Relaxed structures from a DFT study of Al substituting for Sc at the coincidence interface of Al3Sc(111) with Si-terminated 3C-SiC(111)

They can include metastable forms and reference structures, such as a clean host or a free molecule. Learned potentials proposed many of the starting structures, and made any amorphous part.

A slab (Al73C52Sc23Si52, net moment 1 μB), relaxed in r2SCAN with the first 42 atoms held:
200
Lattice="11.5584 0 0 -5.7792 10.0099 0 0 0 35.03" pbc="T T F"
Si 0.038 0.011 13.966
Si 3.166 0.738 13.956
Si 6.247 1.494 13.966
Si 9.35 2.297 14.007
Si 0.934 3.042 13.97
Si 4.047 3.822 13.999
Si 7.133 4.646 13.97
Si -1.353 5.386 13.966
Si 1.764 6.127 13.999
Si 4.901 6.952 13.999
Si -3.546 7.731 13.956
Si -0.467 8.432 13.956
Si 2.645 9.213 13.97
C 1.39 1.29 14.541
C 4.519 2.018 14.539
C -3.136 5.917 14.541
C -0.034 6.62 14.539
C 6.227 8.263 14.539
C -2.209 8.97 14.476
C 0.899 9.693 14.541
C 9.83 0.523 14.655
C 7.574 2.768 14.655
C -0.912 3.6 14.655
C 2.263 4.312 14.652
C 5.369 5.163 14.652
C 3.079 7.427 14.652
Al 4.756 1.57 16.538
Al -0.542 6.639 16.538
Al 6.497 8.692 16.538
Al 1.865 1.313 16.568
Al 10.68 1.352 16.554
Al 7.867 1.618 16.554
Al -2.055 3.921 16.554
Sc 6.381 3.928 16.563
Sc 0.688 4.052 16.563
Al -3.393 6.317 16.568
Sc 3.642 8.921 16.563
Al 0.681 9.271 16.568
Al 3.391 4.073 16.657
Al 5.011 6.259 16.657
Al 2.309 6.569 16.657
Sc -2.209 8.97 16.673
Si 3.124 0.758 6.498
Si 6.238 1.525 6.497
Si 9.356 2.296 6.506
Si 0.903 3.071 6.503
Si 4.009 3.841 6.501
Si 7.128 4.599 6.502
Si -1.32 5.377 6.503
Si 1.788 6.153 6.501
Si 4.908 6.91 6.501
Si -3.543 7.683 6.499
Si -0.434 8.456 6.501
Si 2.686 9.226 6.498
Si -5.762 9.995 6.501
C 9.798 0.501 7.078
C 1.346 1.277 7.077
C 4.457 2.045 7.073
C 7.576 2.803 7.077
C -0.875 3.586 7.081
C 2.233 4.359 7.08
C 5.351 5.114 7.079
C -3.101 5.888 7.077
C 0.011 6.665 7.079
C 3.132 7.429 7.077
C 6.238 8.199 7.076
C -2.212 8.973 7.072
C 0.904 9.736 7.073
Si 9.798 0.502 8.98
Si 1.347 1.278 8.979
Si 4.459 2.041 8.976
Si 7.572 2.804 8.979
Si -0.878 3.586 8.982
Si 2.235 4.358 8.983
Si 5.348 5.115 8.982
Si -3.103 5.889 8.979
Si 0.012 6.664 8.98
Si 3.133 7.429 8.98
Si 6.239 8.201 8.978
Si -2.21 8.972 8.973
Si 0.906 9.736 8.976
C 4.908 0.243 9.569
C 8.023 1.009 9.582
C -0.432 1.793 9.583
C 2.68 2.564 9.582
C 5.793 3.318 9.584
C 8.898 4.089 9.583
C 0.456 4.87 9.586
C 3.573 5.633 9.59
C 6.675 6.399 9.584
C -1.769 7.172 9.571
C 1.357 7.94 9.583
C 4.465 8.714 9.584
C -3.988 9.489 9.571
Si 4.91 0.235 11.464
Si 8.024 1.012 11.477
Si -0.434 1.792 11.477
Si 2.688 2.557 11.479
Si 5.795 3.31 11.48
Si 8.9 4.087 11.477
Si 0.447 4.87 11.481
Si 3.571 5.634 11.489
Si 6.677 6.408 11.48
Si -1.775 7.173 11.465
Si 1.348 7.937 11.479
Si 4.471 8.721 11.48
Si -3.982 9.493 11.465
C 0.017 0.01 12.07
C 3.135 0.768 12.054
C 6.256 1.513 12.07
C 9.35 2.297 12.102
C 0.894 3.083 12.084
C 4.023 3.842 12.098
C 7.117 4.591 12.084
C -1.341 5.369 12.07
C 1.794 6.138 12.099
C 4.897 6.921 12.099
C -3.556 7.69 12.055
C -0.426 8.444 12.054
C 2.701 9.227 12.084
Al 0.628 2.308 18.895
Sc 3.476 2.299 18.895
Al 6.431 2.31 18.889
Sc 9.351 2.297 18.925
Al 7.925 4.747 18.895
Al -0.737 4.82 18.888
Sc 6.508 7.219 18.894
Sc 0.73 7.385 18.894
Al 2.164 9.847 18.894
Al 5.022 9.772 18.888
Al 2.08 4.807 18.963
Al 5.036 4.755 18.962
Al -2.154 7.301 18.953
Al 3.601 7.34 18.963
Al -3.68 9.759 18.952
Al -0.788 9.852 18.952
Sc 0.667 0.625 21.253
Al 3.558 0.625 21.295
Sc 6.468 0.646 21.253
Al 9.356 0.626 21.284
Al -0.76 3.135 21.284
Al 2.107 3.137 21.28
Al 5.007 3.129 21.288
Al 7.903 3.132 21.284
Sc -2.194 5.622 21.253
Al 0.688 5.647 21.289
Sc 3.573 5.634 21.279
Al 6.469 5.612 21.279
Al -3.639 8.127 21.294
Al 5.027 8.127 21.288
Al -0.756 8.151 21.296
Al 2.144 8.152 21.28
Al 2.117 1.462 23.643
Al 5.027 1.466 23.642
Al -3.643 6.46 23.643
Al -0.761 6.461 23.642
Al -5.1 8.976 23.642
Al 0.69 8.982 23.641
Al -0.771 1.465 23.653
Al 7.916 1.472 23.652
Al -2.202 3.956 23.652
Sc 0.689 3.967 23.651
Al 3.574 3.97 23.651
Sc 6.46 3.97 23.65
Al 2.133 6.469 23.651
Al 5.016 6.464 23.651
Sc -2.205 8.971 23.685
Sc 3.575 8.966 23.651
Sc 3.576 2.268 25.942
Sc 0.66 7.318 25.944
Sc 6.492 7.317 25.941
Al 6.456 2.334 26.048
Sc 9.355 2.298 26.037
Al -0.723 4.789 26.05
Al 7.875 4.791 26.05
Al 4.993 9.781 26.048
Al 0.694 2.336 26.051
Al 2.145 4.807 26.101
Al 5.008 4.809 26.099
Al -2.204 7.317 26.065
Al 3.575 7.289 26.101
Al -3.635 9.798 26.065
Al -0.77 9.8 26.065
Al 2.158 9.779 26.052
Sc 0.683 0.632 28.353
Sc 6.471 0.634 28.353
Al 2.14 3.169 28.426
Al 5.018 3.171 28.432
Sc -2.2 5.63 28.353
Al 0.726 5.619 28.432
Al 6.434 5.623 28.429
Al 2.162 8.115 28.433
Al 4.992 8.114 28.426
Al 3.578 0.644 28.536
Al 9.358 0.558 28.528
Al -0.697 3.165 28.528
Al 7.849 3.172 28.527
Al 3.578 5.636 28.531
Al -3.658 8.129 28.535
Al -0.745 8.133 28.537

A slab (Al72C52Sc24Si52, net moment 3 μB), relaxed in r2SCAN with the first 42 atoms held:
200
Lattice="11.5584 0 0 -5.7792 10.0099 0 0 0 35.03" pbc="T T F"
Si 0.038 0.011 13.966
Si 3.166 0.738 13.956
Si 6.247 1.494 13.966
Si 9.35 2.297 14.007
Si 0.934 3.042 13.97
Si 4.047 3.822 13.999
Si 7.133 4.646 13.97
Si -1.353 5.386 13.966
Si 1.764 6.127 13.999
Si 4.901 6.952 13.999
Si -3.546 7.731 13.956
Si -0.467 8.432 13.956
Si 2.645 9.213 13.97
C 1.39 1.29 14.541
C 4.519 2.018 14.539
C -3.136 5.917 14.541
C -0.034 6.62 14.539
C 6.227 8.263 14.539
C -2.209 8.97 14.476
C 0.899 9.693 14.541
C 9.83 0.523 14.655
C 7.574 2.768 14.655
C -0.912 3.6 14.655
C 2.263 4.312 14.652
C 5.369 5.163 14.652
C 3.079 7.427 14.652
Al 4.756 1.57 16.538
Al -0.542 6.639 16.538
Al 6.497 8.692 16.538
Al 1.865 1.313 16.568
Al 10.68 1.352 16.554
Al 7.867 1.618 16.554
Al -2.055 3.921 16.554
Sc 6.381 3.928 16.563
Sc 0.688 4.052 16.563
Al -3.393 6.317 16.568
Sc 3.642 8.921 16.563
Al 0.681 9.271 16.568
Al 3.391 4.073 16.657
Al 5.011 6.259 16.657
Al 2.309 6.569 16.657
Sc -2.209 8.97 16.673
Si 3.125 0.757 6.497
Si 6.241 1.525 6.498
Si 9.347 2.296 6.501
Si 0.907 3.073 6.505
Si 4.01 3.842 6.5
Si 7.131 4.597 6.502
Si -1.323 5.372 6.497
Si 1.789 6.152 6.499
Si 4.908 6.911 6.499
Si -3.543 7.683 6.498
Si -0.435 8.455 6.5
Si 2.685 9.23 6.497
Si -5.764 10 6.501
C 9.797 0.502 7.083
C 1.348 1.278 7.077
C 4.459 2.045 7.071
C 7.572 2.804 7.087
C -0.873 3.579 7.076
C 2.235 4.361 7.081
C 5.354 5.115 7.077
C -3.101 5.887 7.076
C 0.01 6.662 7.075
C 3.132 7.43 7.074
C 6.238 8.202 7.072
C -2.212 8.973 7.071
C 0.904 9.736 7.073
Si 9.798 0.501 8.983
Si 1.348 1.278 8.979
Si 4.459 2.041 8.975
Si 7.571 2.805 8.985
Si -0.876 3.583 8.979
Si 2.235 4.358 8.982
Si 5.349 5.116 8.98
Si -3.102 5.888 8.979
Si 0.012 6.663 8.977
Si 3.132 7.429 8.979
Si 6.239 8.202 8.976
Si -2.21 8.972 8.972
Si 0.906 9.736 8.977
C 4.908 0.243 9.569
C 8.023 1.009 9.584
C -0.432 1.792 9.583
C 2.68 2.564 9.582
C 5.792 3.319 9.585
C 8.9 4.089 9.583
C 0.455 4.869 9.584
C 3.573 5.634 9.589
C 6.676 6.399 9.582
C -1.768 7.172 9.571
C 1.357 7.939 9.581
C 4.465 8.713 9.583
C -3.988 9.489 9.57
Si 4.91 0.235 11.464
Si 8.024 1.012 11.478
Si -0.434 1.792 11.478
Si 2.688 2.557 11.479
Si 5.794 3.31 11.48
Si 8.901 4.087 11.478
Si 0.446 4.87 11.48
Si 3.572 5.634 11.488
Si 6.677 6.408 11.479
Si -1.775 7.173 11.464
Si 1.348 7.936 11.478
Si 4.471 8.72 11.48
Si -3.982 9.493 11.464
C 0.017 0.01 12.07
C 3.135 0.768 12.054
C 6.256 1.513 12.07
C 9.35 2.297 12.103
C 0.894 3.084 12.084
C 4.023 3.842 12.098
C 7.118 4.591 12.084
C -1.341 5.369 12.07
C 1.793 6.138 12.098
C 4.897 6.921 12.099
C -3.556 7.689 12.054
C -0.425 8.444 12.054
C 2.701 9.226 12.084
Al 0.628 2.307 18.894
Sc 3.477 2.301 18.897
Al 6.432 2.31 18.889
Sc 9.351 2.298 18.925
Al 7.925 4.748 18.894
Al -0.737 4.821 18.887
Sc 6.506 7.219 18.896
Sc 0.731 7.384 18.896
Al 2.163 9.848 18.893
Al 5.023 9.772 18.888
Al 2.08 4.807 18.961
Al 5.036 4.755 18.961
Al -2.154 7.299 18.951
Al 3.601 7.341 18.96
Al -3.682 9.76 18.951
Al -0.785 9.853 18.951
Sc -2.194 5.625 21.25
Sc 0.669 0.624 21.25
Al 3.559 0.628 21.293
Sc 6.466 0.645 21.25
Al 9.356 0.623 21.282
Al -0.757 3.138 21.283
Al 2.108 3.135 21.282
Al 5.006 3.127 21.29
Al 7.902 3.133 21.282
Al 0.686 5.648 21.291
Sc 3.574 5.634 21.268
Al 6.47 5.614 21.282
Al -3.642 8.125 21.293
Al 5.03 8.128 21.292
Al -0.754 8.15 21.293
Al 2.143 8.153 21.282
Al -0.762 1.461 23.644
Al 2.124 1.459 23.647
Al 5.019 1.465 23.647
Al 7.907 1.467 23.642
Al -2.201 3.966 23.643
Al 3.573 3.965 23.645
Al -3.644 6.467 23.648
Al -0.759 6.469 23.646
Al 2.129 6.471 23.646
Al 5.022 6.468 23.645
Al -5.094 8.97 23.646
Al 0.684 8.978 23.646
Sc 0.685 3.965 23.655
Sc 6.466 3.966 23.654
Sc -2.204 8.972 23.663
Sc 3.574 8.973 23.655
Sc 3.575 2.299 25.976
Sc 9.355 2.298 25.978
Sc 0.686 7.303 25.976
Sc 6.465 7.303 25.977
Al 0.685 2.327 26.054
Al 6.464 2.325 26.051
Al -0.735 4.787 26.051
Al 2.106 4.786 26.052
Al 5.045 4.786 26.051
Al 7.885 4.787 26.053
Al -2.204 7.331 26.055
Al 3.575 7.333 26.052
Al -3.625 9.791 26.054
Al -0.783 9.793 26.054
Al 2.155 9.791 26.053
Al 4.996 9.793 26.051
Sc 0.686 0.631 28.339
Sc 6.466 0.631 28.338
Sc -2.203 5.634 28.338
Sc 3.577 5.636 28.336
Al 3.577 0.605 28.503
Al 9.357 0.603 28.503
Al -0.735 3.145 28.502
Al 2.11 3.146 28.501
Al 5.044 3.146 28.5
Al 7.888 3.147 28.502
Al 0.689 5.609 28.502
Al 6.468 5.61 28.504
Al -3.625 8.149 28.501
Al 2.153 8.149 28.502
Al -0.78 8.152 28.5
Al 4.998 8.151 28.5

A slab (Al72C52Sc24Si52, net moment 12.8 μB), relaxed in r2SCAN with the first 42 atoms held:
200
Lattice="11.5584 0 0 -5.7792 10.0099 0 0 0 35.03" pbc="T T F"
Si 0.039 0.011 13.966
Si 3.166 0.738 13.956
Si 6.247 1.494 13.966
Si 9.35 2.297 14.007
Si 0.934 3.042 13.97
Si 4.047 3.822 13.999
Si 7.133 4.646 13.97
Si -1.353 5.386 13.966
Si 1.764 6.127 13.999
Si 4.901 6.952 13.999
Si -3.546 7.731 13.956
Si -0.467 8.432 13.956
Si 2.645 9.213 13.97
C 1.39 1.291 14.541
C 4.519 2.018 14.539
C -3.136 5.917 14.541
C -0.034 6.62 14.539
C 6.227 8.263 14.539
C -2.209 8.97 14.476
C 0.899 9.693 14.541
C 9.83 0.523 14.655
C 7.573 2.768 14.655
C -0.912 3.6 14.655
C 2.263 4.312 14.652
C 5.369 5.163 14.652
C 3.079 7.427 14.652
Al 4.756 1.57 16.538
Al -0.542 6.639 16.538
Al 6.497 8.692 16.538
Al 1.865 1.313 16.568
Al 10.679 1.353 16.553
Al 7.867 1.618 16.553
Al -2.055 3.921 16.553
Sc 6.381 3.928 16.563
Sc 0.688 4.053 16.563
Al -3.393 6.317 16.568
Sc 3.642 8.921 16.563
Al 0.681 9.271 16.568
Al 3.391 4.073 16.657
Al 5.012 6.259 16.657
Al 2.309 6.569 16.657
Sc -2.209 8.97 16.673
Si 3.125 0.759 6.491
Si 6.237 1.525 6.494
Si 9.35 2.297 6.495
Si 0.902 3.071 6.495
Si 4.013 3.837 6.494
Si 7.124 4.604 6.495
Si -1.321 5.378 6.494
Si 1.794 6.149 6.494
Si 4.905 6.915 6.494
Si -3.543 7.685 6.491
Si -0.428 8.457 6.491
Si 2.685 9.226 6.495
Si -5.763 9.998 6.494
C 9.797 0.501 7.077
C 1.347 1.275 7.076
C 4.458 2.041 7.075
C 7.57 2.808 7.077
C -0.877 3.583 7.077
C 2.236 4.353 7.079
C 5.347 5.118 7.079
C -3.101 5.888 7.076
C 0.015 6.662 7.075
C 3.129 7.429 7.079
C 6.238 8.199 7.075
C -2.209 8.97 7.068
C 0.907 9.738 7.076
Si 9.799 0.501 8.979
Si 1.348 1.276 8.978
Si 4.459 2.039 8.977
Si 7.57 2.806 8.979
Si -0.878 3.584 8.979
Si 2.235 4.355 8.982
Si 5.346 5.117 8.982
Si -3.102 5.888 8.978
Si 0.013 6.662 8.977
Si 3.13 7.429 8.982
Si 6.24 8.2 8.977
Si -2.209 8.97 8.971
Si 0.908 9.738 8.978
C 4.908 0.242 9.569
C 8.024 1.011 9.581
C -0.432 1.792 9.581
C 2.68 2.562 9.582
C 5.791 3.319 9.583
C 8.899 4.088 9.581
C 0.456 4.868 9.583
C 3.571 5.634 9.59
C 6.676 6.398 9.582
C -1.768 7.171 9.569
C 1.356 7.94 9.582
C 4.465 8.714 9.583
C -3.987 9.488 9.569
Si 4.91 0.235 11.464
Si 8.025 1.013 11.477
Si -0.434 1.792 11.477
Si 2.688 2.557 11.479
Si 5.794 3.31 11.479
Si 8.9 4.087 11.477
Si 0.446 4.87 11.479
Si 3.571 5.634 11.489
Si 6.677 6.408 11.479
Si -1.775 7.173 11.464
Si 1.347 7.937 11.479
Si 4.471 8.721 11.479
Si -3.982 9.493 11.464
C 0.017 0.01 12.069
C 3.135 0.768 12.053
C 6.256 1.513 12.069
C 9.35 2.297 12.101
C 0.894 3.084 12.082
C 4.023 3.842 12.098
C 7.117 4.591 12.082
C -1.341 5.368 12.069
C 1.793 6.138 12.098
C 4.896 6.921 12.098
C -3.556 7.689 12.053
C -0.426 8.444 12.053
C 2.701 9.227 12.082
Al 0.628 2.307 18.893
Sc 3.477 2.301 18.897
Al 6.431 2.31 18.888
Sc 9.351 2.297 18.924
Al 7.925 4.748 18.894
Al -0.737 4.821 18.886
Sc 6.506 7.219 18.896
Sc 0.731 7.384 18.896
Al 2.163 9.848 18.893
Al 5.023 9.772 18.887
Al 2.08 4.807 18.961
Al 5.036 4.755 18.961
Al -2.154 7.299 18.951
Al 3.601 7.34 18.96
Al -3.682 9.76 18.951
Al -0.785 9.853 18.951
Sc -2.194 5.625 21.249
Sc 0.668 0.624 21.25
Al 3.559 0.628 21.293
Sc 6.466 0.645 21.25
Al 9.355 0.623 21.282
Al -0.757 3.137 21.282
Al 2.107 3.135 21.282
Al 5.006 3.127 21.29
Al 7.902 3.132 21.282
Al 0.686 5.648 21.291
Sc 3.574 5.634 21.268
Al 6.47 5.614 21.281
Al -3.642 8.125 21.293
Al 5.03 8.128 21.292
Al -0.754 8.15 21.293
Al 2.142 8.153 21.282
Al -0.763 1.461 23.643
Al 2.123 1.459 23.647
Al 5.019 1.464 23.647
Al 7.907 1.467 23.642
Al -2.201 3.966 23.643
Al 3.573 3.965 23.645
Al -3.644 6.467 23.648
Al -0.759 6.469 23.646
Al 2.129 6.471 23.646
Al 5.022 6.468 23.645
Al -5.094 8.97 23.646
Al 0.684 8.978 23.647
Sc 0.684 3.965 23.654
Sc 6.466 3.966 23.654
Sc -2.205 8.971 23.663
Sc 3.574 8.973 23.655
Sc 3.574 2.298 25.976
Sc 9.354 2.298 25.978
Sc 0.685 7.303 25.976
Sc 6.466 7.303 25.977
Al 0.685 2.327 26.053
Al 6.464 2.325 26.05
Al -0.735 4.787 26.05
Al 2.105 4.786 26.052
Al 5.045 4.786 26.051
Al 7.885 4.787 26.053
Al -2.204 7.331 26.055
Al 3.575 7.333 26.052
Al -3.625 9.791 26.054
Al -0.783 9.793 26.054
Al 2.154 9.791 26.052
Al 4.996 9.793 26.051
Sc 0.685 0.631 28.339
Sc 6.465 0.63 28.337
Sc -2.203 5.634 28.339
Sc 3.577 5.636 28.336
Al 3.576 0.605 28.504
Al 9.356 0.603 28.503
Al -0.735 3.146 28.502
Al 2.11 3.146 28.501
Al 5.043 3.146 28.5
Al 7.887 3.147 28.502
Al 0.689 5.609 28.501
Al 6.467 5.611 28.504
Al -3.625 8.149 28.501
Al 2.152 8.15 28.502
Al -0.781 8.151 28.5
Al 4.998 8.152 28.5

A slab (Al73C52Sc23Si52, net moment 9.9 μB), relaxed in r2SCAN with the first 42 atoms held:
200
Lattice="11.5584 0 0 -5.7792 10.0099 0 0 0 35.03" pbc="T T F"
Si 0.038 0.011 13.966
Si 3.166 0.738 13.956
Si 6.247 1.494 13.966
Si 9.35 2.297 14.007
Si 0.934 3.042 13.97
Si 4.047 3.822 13.999
Si 7.133 4.646 13.97
Si -1.353 5.386 13.966
Si 1.764 6.127 13.999
Si 4.901 6.952 13.999
Si -3.546 7.731 13.956
Si -0.467 8.432 13.956
Si 2.645 9.213 13.97
C 1.39 1.29 14.541
C 4.519 2.018 14.539
C -3.136 5.917 14.541
C -0.034 6.62 14.539
C 6.227 8.263 14.539
C -2.209 8.97 14.476
C 0.899 9.693 14.541
C 9.83 0.523 14.655
C 7.574 2.768 14.655
C -0.912 3.6 14.655
C 2.263 4.312 14.652
C 5.369 5.163 14.652
C 3.079 7.427 14.652
Al 4.756 1.57 16.538
Al -0.542 6.639 16.538
Al 6.497 8.692 16.538
Al 1.865 1.313 16.568
Al 10.68 1.352 16.554
Al 7.867 1.618 16.554
Al -2.055 3.921 16.554
Sc 6.381 3.928 16.563
Sc 0.688 4.052 16.563
Al -3.393 6.317 16.568
Sc 3.642 8.921 16.563
Al 0.681 9.271 16.568
Al 3.391 4.073 16.657
Al 5.011 6.259 16.657
Al 2.309 6.569 16.657
Sc -2.209 8.97 16.673
Al 9.798 0.5 4.854
Si 3.124 0.759 6.488
Si 6.238 1.524 6.49
Si 9.355 2.278 6.489
Si 0.902 3.071 6.49
Si 4.013 3.838 6.492
Si 7.124 4.603 6.492
Si -1.32 5.378 6.491
Si 1.795 6.149 6.491
Si 4.905 6.916 6.489
Si -3.543 7.685 6.488
Si -0.428 8.458 6.488
Si 2.7 9.239 6.488
Si 5.777 10.003 6.488
C 1.343 1.272 7.066
C 4.458 2.041 7.072
C 7.575 2.805 7.067
C -0.879 3.579 7.067
C 2.236 4.354 7.076
C 5.347 5.118 7.076
C -3.101 5.888 7.074
C 0.016 6.661 7.073
C 3.13 7.435 7.069
C 6.237 8.204 7.065
C -2.208 8.971 7.067
C 0.912 9.738 7.066
C 9.798 0.5 7.192
Si 9.799 0.501 9.024
Si 1.344 1.275 8.974
Si 4.459 2.039 8.976
Si 7.573 2.803 8.975
Si -0.879 3.58 8.975
Si 2.235 4.355 8.98
Si 5.346 5.117 8.98
Si -3.102 5.888 8.977
Si 0.014 6.662 8.976
Si 3.132 7.433 8.978
Si 6.237 8.203 8.973
Si -2.208 8.971 8.969
Si 0.912 9.739 8.974
C 4.91 0.241 9.566
C 8.019 1.012 9.597
C -0.427 1.797 9.597
C 2.68 2.561 9.579
C 5.793 3.319 9.579
C 8.899 4.088 9.578
C 0.455 4.867 9.58
C 3.57 5.635 9.586
C 6.675 6.4 9.579
C -1.768 7.171 9.568
C 1.357 7.941 9.579
C 4.467 8.708 9.598
C -3.988 9.489 9.566
Si 4.91 0.235 11.462
Si 8.019 1.014 11.484
Si -0.429 1.796 11.484
Si 2.688 2.557 11.477
Si 5.794 3.31 11.478
Si 8.9 4.086 11.475
Si 0.447 4.87 11.478
Si 3.571 5.634 11.487
Si 6.677 6.408 11.477
Si -1.775 7.173 11.463
Si 1.348 7.938 11.478
Si 4.473 8.715 11.486
Si -3.983 9.493 11.463
C 0.018 0.01 12.072
C 3.135 0.767 12.052
C 6.253 1.514 12.073
C 9.35 2.298 12.104
C 0.896 3.086 12.086
C 4.023 3.842 12.096
C 7.118 4.591 12.082
C -1.341 5.368 12.068
C 1.793 6.139 12.097
C 4.897 6.918 12.101
C -3.556 7.689 12.053
C -0.426 8.444 12.053
C 2.7 9.226 12.085
Al 0.627 2.307 18.894
Sc 3.476 2.3 18.897
Al 6.431 2.309 18.888
Sc 9.351 2.298 18.924
Al 7.925 4.747 18.894
Al -0.738 4.821 18.887
Sc 6.507 7.219 18.896
Sc 0.731 7.385 18.896
Al 2.163 9.848 18.893
Al 5.023 9.772 18.888
Al 2.081 4.808 18.964
Al 5.034 4.756 18.964
Al -2.153 7.301 18.951
Al 3.601 7.339 18.964
Al -3.681 9.759 18.951
Al -0.787 9.853 18.951
Sc -2.194 5.626 21.25
Sc 0.67 0.623 21.25
Al 3.559 0.626 21.294
Sc 6.464 0.644 21.25
Al 9.355 0.621 21.281
Al -0.756 3.138 21.281
Al 2.106 3.135 21.282
Al 5.007 3.128 21.289
Al 7.9 3.133 21.28
Al 0.686 5.647 21.29
Sc 3.573 5.634 21.279
Al 6.47 5.613 21.281
Al -3.64 8.126 21.293
Al 5.028 8.128 21.291
Al -0.756 8.15 21.294
Al 2.143 8.153 21.282
Al -0.767 1.463 23.631
Al 2.12 1.46 23.645
Al 5.022 1.465 23.644
Al 7.91 1.469 23.631
Al -2.201 3.961 23.631
Al 3.573 3.962 23.649
Al -3.643 6.463 23.646
Al -0.76 6.465 23.643
Al 2.127 6.473 23.65
Al 5.024 6.469 23.649
Al -5.097 8.973 23.644
Al 0.687 8.98 23.644
Sc 0.689 3.966 23.657
Sc 6.463 3.969 23.657
Sc -2.205 8.971 23.678
Sc 3.573 8.968 23.658
Al 0.682 2.327 26.044
Sc 3.576 2.283 25.955
Al 6.467 2.327 26.041
Sc 9.354 2.298 25.983
Al -0.737 4.783 26.04
Al 7.886 4.784 26.043
Sc 0.672 7.31 25.956
Sc 6.478 7.311 25.956
Al 2.156 9.793 26.044
Al 4.993 9.795 26.041
Al 2.16 4.816 26.133
Al 4.992 4.817 26.132
Al -2.204 7.33 26.064
Al 3.573 7.271 26.135
Al -3.627 9.792 26.063
Al -0.784 9.792 26.065
Sc 0.676 0.634 28.346
Sc 6.471 0.636 28.347
Sc -2.203 5.625 28.345
Al 2.069 3.14 28.375
Al 5.08 3.142 28.371
Al 0.664 5.573 28.372
Al 6.49 5.58 28.372
Al 2.166 8.187 28.373
Al 4.98 8.186 28.373
Al 9.354 0.603 28.528
Al -0.736 3.144 28.528
Al 7.886 3.148 28.526
Al 3.573 0.642 28.554
Al -3.658 8.13 28.552
Al -0.75 8.133 28.555
